Relaxed structures: Fm-3m PaAs(100) on Fm-3m BaO(100)

1 cell of PaAs(100) on 1 of BaO(100), with [01-1] along [011]; the film is strained by −4.3% and −4.3% in the plane and +1.2% along its normal. The learned potential PET-MAD placed the film on the substrate, for up to three pairs of terminations. DFT then relaxed up to 6 Å on each side of the interface, with the rest of the substrate held and the rest of the film rigid, and the same atoms of each slab alone.

The interface (4 As, 7 Ba, 7 O and 4 Pa atoms), relaxed in r2SCAN+rVV10:
22
Lattice="3.9007 0 0 0 3.9007 0 0 0 43.2" pbc="T T F"
Ba 3.9 3.9 7.335
O 1.946 1.942 7.473
O 3.893 0.004 10.007
Ba 1.953 1.954 10.065
Ba 0 0 12.845
O 1.95 1.95 12.845
O 0 0 15.603
Ba 1.95 1.95 15.603
Ba 0 0 18.361
O 1.95 1.95 18.361
Ba 1.959 1.947 21.025
O 0.007 3.898 21.135
Ba 0.025 3.89 23.875
O 1.979 1.938 24.448
Pa 1.982 1.937 26.657
As 0.032 3.887 26.894
As 1.985 1.935 29.737
Pa 0.035 3.885 29.737
As 0.032 3.883 32.556
Pa 1.986 1.932 32.762
Pa 0.026 3.87 35.334
As 1.973 1.915 35.833

The strained slab of Fm-3m PaAs(100) alone (4 As and 4 Pa atoms), relaxed in r2SCAN+rVV10:
8
Lattice="3.9007 0 0 0 3.9007 0 0 0 22.4" pbc="T T F"
As 0.049 3.865 6.544
Pa 1.999 1.914 7.08
Pa 0.052 3.87 9.624
As 2.003 1.92 9.915
As 0.051 3.878 12.551
Pa 2.004 1.927 12.758
Pa 0.045 3.865 15.329
As 1.992 1.91 15.828
